Relaxed structures: amorphous Al0.5Zr0.5O1.07N0.46 on 4H-SiC

The learned potential PET-MAD made the insulator by melting and quenching. DFT then relaxed each cell, the stacks only partly.

A periodic stack with two interfaces, and hydrogen caps where the channel is cut (Al21C120H24N23O51Si120Zr21), relaxed in r2SCAN:
380
Lattice="9.2284 5.328 0 -9.2284 5.328 0 0 0 45.4248" pbc="T T T"
Si 1.522 2.631 0.026
Si -1.579 2.66 0.048
Si -3.084 5.32 0.005
Si 3.094 5.279 0.019
Si 4.626 7.965 0.027
Si 1.542 7.963 0.07
C -0.02 1.756 0.608
C -4.63 4.42 0.602
C 1.531 4.42 0.583
C 4.628 4.429 0.629
C -6.144 7.105 0.613
C -3.082 7.106 0.61
C 0.006 7.087 0.638
C 3.09 7.071 0.619
C 6.139 7.063 0.617
C -1.51 9.765 0.616
C 1.554 9.756 0.622
C -1.556 4.43 0.666
Si -0.007 1.77 2.512
Si 3.082 1.778 2.511
Si -7.689 4.439 2.516
Si -4.617 4.436 2.51
Si -1.541 4.441 2.522
Si 1.535 4.436 2.499
Si 4.618 4.436 2.513
Si -3.077 7.106 2.505
Si -0.003 7.099 2.515
Si 3.082 7.096 2.525
Si 6.149 7.093 2.513
Si -1.531 9.769 2.502
C -1.538 0.888 3.142
C 1.538 0.888 3.142
C -6.152 3.552 3.142
C -3.076 3.552 3.142
C 0 3.552 3.142
C 3.076 3.552 3.142
C 6.152 3.552 3.142
C -4.614 6.216 3.142
C -1.538 6.216 3.142
C 1.538 6.216 3.142
C 4.614 6.216 3.142
C 0 8.88 3.142
Si -1.538 0.888 5.036
Si 1.538 0.888 5.036
Si -6.152 3.552 5.036
Si -3.076 3.552 5.036
Si 0 3.552 5.036
Si 3.076 3.552 5.036
Si 6.152 3.552 5.036
Si -4.614 6.216 5.036
Si -1.538 6.216 5.036
Si 1.538 6.216 5.036
Si 4.614 6.216 5.036
Si 0 8.88 5.036
C -3.076 1.776 5.666
C 0 1.776 5.666
C 3.076 1.776 5.666
C -7.69 4.44 5.666
C -4.614 4.44 5.666
C -1.538 4.44 5.666
C 1.538 4.44 5.666
C 4.614 4.44 5.666
C 7.69 4.44 5.666
C -3.076 7.104 5.666
C 0 7.104 5.666
C 3.076 7.104 5.666
Si -3.076 1.776 7.554
Si 0 1.776 7.554
Si 3.076 1.776 7.554
Si -7.69 4.44 7.554
Si -4.614 4.44 7.554
Si -1.538 4.44 7.554
Si 1.538 4.44 7.554
Si 4.614 4.44 7.554
Si 7.69 4.44 7.554
Si -3.076 7.104 7.554
Si 0 7.104 7.554
Si 3.076 7.104 7.554
C 0 0 8.178
C -4.614 2.664 8.178
C -1.538 2.664 8.178
C 1.538 2.664 8.178
C 4.614 2.664 8.178
C -6.152 5.328 8.178
C -3.076 5.328 8.178
C 0 5.328 8.178
C 3.076 5.328 8.178
C 6.152 5.328 8.178
C -1.538 7.992 8.178
C 1.538 7.992 8.178
Si 0 0 10.071
Si -4.614 2.664 10.071
Si -1.538 2.664 10.071
Si 1.538 2.664 10.071
Si 4.614 2.664 10.071
Si -6.152 5.328 10.071
Si -3.076 5.328 10.071
Si 0 5.328 10.071
Si 3.076 5.328 10.071
Si 6.152 5.328 10.071
Si -1.538 7.992 10.071
Si 1.538 7.992 10.071
C -3.076 1.776 10.702
C 0 1.776 10.702
C 3.076 1.776 10.702
C -7.69 4.44 10.702
C -4.614 4.44 10.702
C -1.538 4.44 10.702
C 1.538 4.44 10.702
C 4.614 4.44 10.702
C 7.69 4.44 10.702
C -3.076 7.104 10.702
C 0 7.104 10.702
C 3.076 7.104 10.702
H -3.076 1.776 11.772
H 0 1.776 11.772
H 3.076 1.776 11.772
H -7.69 4.44 11.772
H -4.614 4.44 11.772
H -1.538 4.44 11.772
H 1.538 4.44 11.772
H 4.614 4.44 11.772
H 7.69 4.44 11.772
H -3.076 7.104 11.772
H 0 7.104 11.772
H 3.076 7.104 11.772
H -3.076 1.776 15.632
H 0 1.776 15.632
H 3.076 1.776 15.632
H -7.69 4.44 15.632
H -4.614 4.44 15.632
H -1.538 4.44 15.632
H 1.538 4.44 15.632
H 4.614 4.44 15.632
H 7.69 4.44 15.632
H -3.076 7.104 15.632
H 0 7.104 15.632
H 3.076 7.104 15.632
C -3.076 1.776 16.702
C 0 1.776 16.702
C 3.076 1.776 16.702
C -7.69 4.44 16.702
C -4.614 4.44 16.702
C -1.538 4.44 16.702
C 1.538 4.44 16.702
C 4.614 4.44 16.702
C 7.69 4.44 16.702
C -3.076 7.104 16.702
C 0 7.104 16.702
C 3.076 7.104 16.702
Si 0 0 17.333
Si -4.614 2.664 17.333
Si -1.538 2.664 17.333
Si 1.538 2.664 17.333
Si 4.614 2.664 17.333
Si -6.152 5.328 17.333
Si -3.076 5.328 17.333
Si 0 5.328 17.333
Si 3.076 5.328 17.333
Si 6.152 5.328 17.333
Si -1.538 7.992 17.333
Si 1.538 7.992 17.333
C 0 0 19.227
C -4.614 2.664 19.227
C -1.538 2.664 19.227
C 1.538 2.664 19.227
C 4.614 2.664 19.227
C -6.152 5.328 19.227
C -3.076 5.328 19.227
C 0 5.328 19.227
C 3.076 5.328 19.227
C 6.152 5.328 19.227
C -1.538 7.992 19.227
C 1.538 7.992 19.227
Si -3.076 1.776 19.85
Si 0 1.776 19.85
Si 3.076 1.776 19.85
Si -7.69 4.44 19.85
Si -4.614 4.44 19.85
Si -1.538 4.44 19.85
Si 1.538 4.44 19.85
Si 4.614 4.44 19.85
Si 7.69 4.44 19.85
Si -3.076 7.104 19.85
Si 0 7.104 19.85
Si 3.076 7.104 19.85
C -3.076 1.776 21.738
C 0 1.776 21.738
C 3.076 1.776 21.738
C -7.69 4.44 21.738
C -4.614 4.44 21.738
C -1.538 4.44 21.738
C 1.538 4.44 21.738
C 4.614 4.44 21.738
C 7.69 4.44 21.738
C -3.076 7.104 21.738
C 0 7.104 21.738
C 3.076 7.104 21.738
Si -1.538 0.888 22.369
Si 1.538 0.888 22.369
Si -6.152 3.552 22.369
Si -3.076 3.552 22.369
Si 0 3.552 22.369
Si 3.076 3.552 22.369
Si 6.152 3.552 22.369
Si -4.614 6.216 22.369
Si -1.538 6.216 22.369
Si 1.538 6.216 22.369
Si 4.614 6.216 22.369
Si 0 8.88 22.369
C -1.538 0.888 24.262
C 1.538 0.888 24.262
C -6.152 3.552 24.262
C -3.076 3.552 24.262
C 0 3.552 24.262
C 3.076 3.552 24.262
C 6.152 3.552 24.262
C -4.614 6.216 24.262
C -1.538 6.216 24.262
C 1.538 6.216 24.262
C 4.614 6.216 24.262
C 0 8.88 24.262
Si -3.071 1.78 24.894
Si 0.009 1.778 24.902
Si 3.075 1.775 24.893
Si -7.688 4.444 24.906
Si -4.625 4.44 24.903
Si -1.535 4.439 24.876
Si 1.535 4.44 24.896
Si 4.617 4.438 24.88
Si -3.076 7.115 24.885
Si -0.001 7.104 24.91
Si 3.069 7.112 24.893
Si -1.539 9.765 24.895
C -3.064 1.798 26.799
C 0.023 1.793 26.795
C 3.083 1.788 26.77
C -1.542 4.445 26.75
C 7.674 4.444 26.778
C -7.69 4.456 26.783
C -4.629 4.453 26.82
C 1.537 4.452 26.79
C 4.614 4.455 26.775
C -3.081 7.136 26.777
C -0.004 7.106 26.794
C 3.065 7.135 26.784
Si -3.066 5.35 27.299
Si 3.067 5.365 27.327
Si -4.62 2.669 27.414
Si -1.506 2.69 27.39
Si 1.576 2.68 27.445
Si 4.599 2.675 27.387
Si -0.016 5.328 27.441
Si 6.152 5.346 27.375
Si 9.214 5.323 27.412
Si -6.18 5.359 27.481
Si -1.527 7.998 27.455
Si 1.515 8.02 27.454
O -3.034 5.471 28.948
O 3.145 5.339 28.988
O -1.381 2.666 29.055
O 4.538 2.743 29.093
N -0.144 5.183 29.137
O 6.123 5.396 29.061
O 4.577 7.892 29.058
O 1.432 8.081 29.067
N -0.047 10.607 29.118
N 1.727 2.683 29.206
N -6.198 5.522 29.213
N -1.506 8.019 29.189
Al 1.383 0.811 29.928
Al 3.138 3.799 29.945
Al 0.108 8.816 30.038
Zr -4.482 5.711 30.25
Zr -1.647 1.042 30.334
Zr 0.244 3.571 30.445
Zr -1.362 6.179 30.419
Zr 4.183 6.534 30.454
Zr -3.007 8.903 30.476
O 4.465 4.543 31.013
O -2.661 4.517 31.224
N 0.095 1.603 31.348
O 2.006 4.383 31.286
O 1.262 9.846 31.31
N 7.661 4.594 31.431
O 0.041 7.416 31.384
N -3.278 7.09 31.466
O -5.126 4.306 31.616
O 5.843 7.134 31.571
O 2.782 7.238 31.755
O -0.429 4.952 31.861
Al 2.56 8.975 32.135
Al 9.143 5.302 32.304
Zr 1.158 5.945 32.478
Zr -3.52 3.614 32.586
Zr -3.307 6.982 33.559
N -6.461 4.011 33.91
O 1.119 4.422 33.87
N -5.299 7.219 33.882
O 0.013 10.283 33.953
Zr 2.867 3.738 34.224
N -3.636 5.011 34.321
O 3.567 5.606 34.266
O 1.109 7.278 34.356
Al -5.507 5.438 34.456
Al 1.112 9.17 34.591
Al 2.686 6.746 35.241
N -1.948 7.114 35.225
O 2.695 3.203 36.135
Zr -0.175 6.985 36.203
O -5.818 5.464 36.323
O 0.838 8.921 36.311
Zr -3.049 5.788 36.431
O 3.751 7.644 36.36
O 1.682 5.907 36.457
O 6.22 5.197 36.831
O -1.088 5.326 36.962
Al -5.874 7.156 37.082
Al -5.61 3.885 37.182
N -4.072 7.38 37.241
Zr 5.287 6.699 37.618
Al 5.521 3.795 37.666
O -3.941 3.866 37.789
Zr 2.248 4.504 37.862
Al 0.66 9.273 38.015
O -0.427 7.887 38.31
O 2.205 2.305 38.406
N 4.12 4.969 38.397
O 2.426 9.101 38.508
Al -0.716 4.839 38.631
O 0.135 0.081 38.703
N -1.072 3.041 38.799
N 0.949 5.203 39.226
O 6.229 3.763 39.31
O -2.131 5.707 39.323
Zr 0.441 1.845 39.417
N 5.572 6.884 39.647
Zr -2.84 3.485 39.834
Zr -1.767 7.612 39.943
Al 5.156 5.085 40.033
Zr 2.985 8.891 40.541
Al 1.297 5.886 40.884
N -4.525 4.265 41.321
O -0.24 6.889 41.38
N 2.593 7.125 41.351
O -1.514 9.263 41.431
O 0.43 1.743 41.457
N -1.838 3.876 41.57
O 4.772 4.303 41.585
O -7.588 4.667 41.564
O 1.727 4.371 41.743
O -2.947 7.115 41.696
O 3.055 1.944 41.837
Zr -4.62 6.077 42.343
Zr -0.115 3.541 42.535
Al 3.27 3.705 42.451
Zr 0.097 8.818 42.491
Al 1.61 0.95 42.639
Al 6.271 3.674 42.69
Al -3.141 3.577 42.88
Al -1.597 6.25 42.882
Al 3.093 7.013 43.095
O 4.619 2.812 43.716
O -8.973 5.254 43.73
N -3.149 5.3 43.708
N -0.219 5.268 43.69
O 4.603 7.914 43.728
N -1.504 7.996 43.705
O 1.454 2.507 43.796
O -1.74 2.712 43.835
O 6.228 5.112 43.759
O 3.17 5.333 43.761
O -6.198 5.499 43.755
O 1.672 7.891 43.832
Si 4.622 2.681 45.406
Si -6.155 5.335 45.407
Si -0.037 5.315 45.366
Si 6.18 5.281 45.359
Si -1.52 7.988 45.419
Si 0.024 10.636 45.398

A periodic stack with two interfaces, and hydrogen caps where the channel is cut (Al21C120H24N23O51Si120Zr21), relaxed in r2SCAN:
380
Lattice="9.2284 5.328 0 -9.2284 5.328 0 0 0 44.1917" pbc="T T T"
Si 1.549 2.622 0.006
Si 0.013 10.613 -0.004
Si -3.067 5.313 0.095
Si 3.077 5.344 0.102
C -0.002 1.744 0.61
C -7.666 4.438 0.602
C -4.612 4.421 0.619
C 1.537 4.421 0.619
C 4.616 4.443 0.636
C -6.138 7.085 0.625
C -3.092 7.111 0.58
C -0.013 7.07 0.594
C 3.063 7.108 0.638
C 6.139 7.087 0.593
C -1.533 9.735 0.623
C -1.541 4.417 0.651
Si 0 1.767 2.504
Si -7.684 4.442 2.504
Si -4.616 4.432 2.515
Si -1.536 4.435 2.523
Si 1.533 4.438 2.515
Si 4.617 4.44 2.52
Si -6.149 7.099 2.512
Si -3.08 7.111 2.504
Si -0.003 7.095 2.497
Si 3.076 7.107 2.518
Si 6.148 7.101 2.494
Si -1.536 9.761 2.509
C -1.538 0.888 3.142
C 1.538 0.888 3.142
C -6.152 3.552 3.142
C -3.076 3.552 3.142
C 0 3.552 3.142
C 3.076 3.552 3.142
C 6.152 3.552 3.142
C -4.614 6.216 3.142
C -1.538 6.216 3.142
C 1.538 6.216 3.142
C 4.614 6.216 3.142
C 0 8.88 3.142
Si -1.538 0.888 5.036
Si 1.538 0.888 5.036
Si -6.152 3.552 5.036
Si -3.076 3.552 5.036
Si 0 3.552 5.036
Si 3.076 3.552 5.036
Si 6.152 3.552 5.036
Si -4.614 6.216 5.036
Si -1.538 6.216 5.036
Si 1.538 6.216 5.036
Si 4.614 6.216 5.036
Si 0 8.88 5.036
C -3.076 1.776 5.666
C 0 1.776 5.666
C 3.076 1.776 5.666
C -7.69 4.44 5.666
C -4.614 4.44 5.666
C -1.538 4.44 5.666
C 1.538 4.44 5.666
C 4.614 4.44 5.666
C 7.69 4.44 5.666
C -3.076 7.104 5.666
C 0 7.104 5.666
C 3.076 7.104 5.666
Si -3.076 1.776 7.554
Si 0 1.776 7.554
Si 3.076 1.776 7.554
Si -7.69 4.44 7.554
Si -4.614 4.44 7.554
Si -1.538 4.44 7.554
Si 1.538 4.44 7.554
Si 4.614 4.44 7.554
Si 7.69 4.44 7.554
Si -3.076 7.104 7.554
Si 0 7.104 7.554
Si 3.076 7.104 7.554
C 0 0 8.178
C -4.614 2.664 8.178
C -1.538 2.664 8.178
C 1.538 2.664 8.178
C 4.614 2.664 8.178
C -6.152 5.328 8.178
C -3.076 5.328 8.178
C 0 5.328 8.178
C 3.076 5.328 8.178
C 6.152 5.328 8.178
C -1.538 7.992 8.178
C 1.538 7.992 8.178
Si 0 0 10.071
Si -4.614 2.664 10.071
Si -1.538 2.664 10.071
Si 1.538 2.664 10.071
Si 4.614 2.664 10.071
Si -6.152 5.328 10.071
Si -3.076 5.328 10.071
Si 0 5.328 10.071
Si 3.076 5.328 10.071
Si 6.152 5.328 10.071
Si -1.538 7.992 10.071
Si 1.538 7.992 10.071
C -3.076 1.776 10.702
C 0 1.776 10.702
C 3.076 1.776 10.702
C -7.69 4.44 10.702
C -4.614 4.44 10.702
C -1.538 4.44 10.702
C 1.538 4.44 10.702
C 4.614 4.44 10.702
C 7.69 4.44 10.702
C -3.076 7.104 10.702
C 0 7.104 10.702
C 3.076 7.104 10.702
H -3.076 1.776 11.772
H 0 1.776 11.772
H 3.076 1.776 11.772
H -7.69 4.44 11.772
H -4.614 4.44 11.772
H -1.538 4.44 11.772
H 1.538 4.44 11.772
H 4.614 4.44 11.772
H 7.69 4.44 11.772
H -3.076 7.104 11.772
H 0 7.104 11.772
H 3.076 7.104 11.772
H -3.076 1.776 15.632
H 0 1.776 15.632
H 3.076 1.776 15.632
H -7.69 4.44 15.632
H -4.614 4.44 15.632
H -1.538 4.44 15.632
H 1.538 4.44 15.632
H 4.614 4.44 15.632
H 7.69 4.44 15.632
H -3.076 7.104 15.632
H 0 7.104 15.632
H 3.076 7.104 15.632
C -3.076 1.776 16.702
C 0 1.776 16.702
C 3.076 1.776 16.702
C -7.69 4.44 16.702
C -4.614 4.44 16.702
C -1.538 4.44 16.702
C 1.538 4.44 16.702
C 4.614 4.44 16.702
C 7.69 4.44 16.702
C -3.076 7.104 16.702
C 0 7.104 16.702
C 3.076 7.104 16.702
Si 0 0 17.333
Si -4.614 2.664 17.333
Si -1.538 2.664 17.333
Si 1.538 2.664 17.333
Si 4.614 2.664 17.333
Si -6.152 5.328 17.333
Si -3.076 5.328 17.333
Si 0 5.328 17.333
Si 3.076 5.328 17.333
Si 6.152 5.328 17.333
Si -1.538 7.992 17.333
Si 1.538 7.992 17.333
C 0 0 19.227
C -4.614 2.664 19.227
C -1.538 2.664 19.227
C 1.538 2.664 19.227
C 4.614 2.664 19.227
C -6.152 5.328 19.227
C -3.076 5.328 19.227
C 0 5.328 19.227
C 3.076 5.328 19.227
C 6.152 5.328 19.227
C -1.538 7.992 19.227
C 1.538 7.992 19.227
Si -3.076 1.776 19.85
Si 0 1.776 19.85
Si 3.076 1.776 19.85
Si -7.69 4.44 19.85
Si -4.614 4.44 19.85
Si -1.538 4.44 19.85
Si 1.538 4.44 19.85
Si 4.614 4.44 19.85
Si 7.69 4.44 19.85
Si -3.076 7.104 19.85
Si 0 7.104 19.85
Si 3.076 7.104 19.85
C -3.076 1.776 21.738
C 0 1.776 21.738
C 3.076 1.776 21.738
C -7.69 4.44 21.738
C -4.614 4.44 21.738
C -1.538 4.44 21.738
C 1.538 4.44 21.738
C 4.614 4.44 21.738
C 7.69 4.44 21.738
C -3.076 7.104 21.738
C 0 7.104 21.738
C 3.076 7.104 21.738
Si -1.538 0.888 22.369
Si 1.538 0.888 22.369
Si -6.152 3.552 22.369
Si -3.076 3.552 22.369
Si 0 3.552 22.369
Si 3.076 3.552 22.369
Si 6.152 3.552 22.369
Si -4.614 6.216 22.369
Si -1.538 6.216 22.369
Si 1.538 6.216 22.369
Si 4.614 6.216 22.369
Si 0 8.88 22.369
C -1.538 0.888 24.262
C 1.538 0.888 24.262
C -6.152 3.552 24.262
C -3.076 3.552 24.262
C 0 3.552 24.262
C 3.076 3.552 24.262
C 6.152 3.552 24.262
C -4.614 6.216 24.262
C -1.538 6.216 24.262
C 1.538 6.216 24.262
C 4.614 6.216 24.262
C 0 8.88 24.262
Si 0 1.778 24.897
Si 3.074 1.779 24.897
Si -7.688 4.446 24.873
Si -4.613 4.443 24.903
Si -1.533 4.439 24.92
Si 1.53 4.439 24.898
Si 4.613 4.442 24.879
Si -3.075 7.112 24.913
Si -0.001 7.108 24.886
Si 3.078 7.104 24.867
Si 6.154 7.097 24.909
Si -1.537 9.766 24.898
C -7.682 4.461 26.744
C 3.08 7.113 26.717
C -0.004 1.785 26.773
C 3.072 1.792 26.797
C -4.606 4.457 26.81
C -1.528 4.454 26.849
C 1.517 4.452 26.784
C 4.606 4.452 26.751
C -3.072 7.133 26.847
C 0.007 7.133 26.784
C 6.155 7.091 26.817
C -1.53 9.766 26.798
Si 1.577 8.02 27.322
Si 0.016 0.022 27.412
Si 4.591 2.705 27.407
Si -6.159 5.341 27.379
Si -3.073 5.343 27.447
Si 3.065 5.347 27.372
Si 6.141 5.294 27.403
Si 0.015 5.382 27.431
Si -1.51 7.998 27.448
Si 4.609 7.989 27.41
Si -1.537 2.649 27.452
Si 1.508 2.676 27.452
O 4.484 7.932 29.003
O 1.708 8.1 28.981
O -1.499 2.542 29.082
O 4.449 2.83 29.074
O 6.142 4.953 29.057
O -6.322 5.401 29.057
O -3.047 5.424 29.076
N 3.05 5.369 29.077
O 0.166 5.606 29.1
N 0.039 10.614 29.126
N 1.466 2.733 29.18
O -1.342 8.034 29.17
Al 3.174 7.118 29.876
Al -1.444 9.767 29.873
Al -7.683 4.437 29.982
Al 1.514 4.495 29.954
Al 4.487 4.511 30.065
Zr -6.147 7.099 30.332
Al -0.077 7.022 30.363
Zr -0.229 1.885 30.464
Zr -2.915 5.664 31.017
O 0.334 8.703 31.047
O 0.157 3.922 31.074
O 1.635 6.464 31.089
O 2.997 8.775 31.078
O 2.977 3.89 31.19
O 7.625 5.657 31.171
N 4.39 6.297 31.249
O -7.686 6.003 31.271
O 5.609 3.923 31.53
N -4.596 6.608 31.641
Al 6.041 5.59 31.908
O -2.953 3.901 31.956
N -1.228 6.509 31.953
Al 1.665 8.174 32.128
Zr -4.571 2.781 32.303
Al 2.86 5.504 32.328
O -0.237 2.068 32.724
Zr -0.326 4.068 33.035
O 2.788 7.217 33.194
Zr -4.607 7.992 33.156
O 1.442 4.926 33.315
O 5.978 6.689 33.284
O 1.586 9.431 33.416
Zr 1.203 0.843 33.52
O 3.979 4.701 33.704
N 2.677 2.231 33.874
Zr -1.56 7.073 34.01
O -1.687 4.997 34.416
O -4.688 3.219 34.512
O -3.747 6.506 34.487
N -2.689 8.809 34.661
Zr 4.857 6.187 34.945
Zr 2.314 3.958 35.023
O 0.22 7.512 34.979
Zr 2.266 8.236 35.058
N -0.204 0.541 35.201
N 0.336 3.608 35.309
Zr -3.609 4.625 35.521
Al 7.503 4.825 35.571
N 3.02 6.381 35.733
O -6.768 4.781 35.969
Al -0.574 2.204 36.096
Al -0.834 4.811 36.21
O -1.756 6.551 36.307
O 3.685 3.085 36.447
N 6.223 5.93 36.458
Zr -3.504 7.766 36.472
N -2.106 3.433 36.566
Al -0.173 7.422 36.831
Zr -8.45 5.144 36.992
O -4.205 5.771 37.105
N -0.987 9.183 37.09
O 1.484 8.017 37.307
Al -3.169 2.202 37.535
O 0.167 5.659 37.476
Al 3.015 6.969 37.508
N 0.166 1.629 37.714
N -4.866 2.898 37.769
O 2.784 5.304 38.148
N 5.553 3.341 38.382
Zr 3.557 3.296 38.516
Zr 7.06 4.742 38.592
Zr -5.177 4.817 38.691
O -2.342 1.59 38.999
Al -0.713 2.272 39.172
Zr 1.123 5.396 39.35
N -6.053 6.747 39.339
O -7.099 4.394 39.889
O -0.589 4.006 39.995
O -0.362 6.754 39.974
O -3.92 4.764 40.218
O 2.259 6.904 40.175
N -1.048 9.553 40.151
O 2.452 4 40.256
O 0.193 1.723 40.546
Zr 0.697 8.426 40.706
Zr -7.226 6.259 40.889
Zr -1.563 5.677 41.212
Al -0.03 3.155 41.705
Al 3.007 7.062 41.821
Al 3.006 3.727 41.902
Al -4.503 4.393 41.852
Al 7.647 4.439 41.863
N -0.165 5.076 42.408
N 4.448 8.028 42.407
N 1.617 2.656 42.472
O 4.404 2.865 42.514
O -5.958 5.361 42.472
N 1.517 7.926 42.465
O -1.531 7.975 42.466
O -0.026 10.414 42.54
O -1.471 2.659 42.558
O 6.265 5.197 42.553
O -3.123 5.288 42.609
O 3.088 5.39 42.582
Si 4.588 2.688 44.14
Si -0.015 5.28 44.144
Si 4.6 7.964 44.12
Si -1.552 2.634 44.173
Si -6.129 5.327 44.179
Si 6.158 5.312 44.172
Si -1.534 7.957 44.16
Si 1.512 7.986 44.157
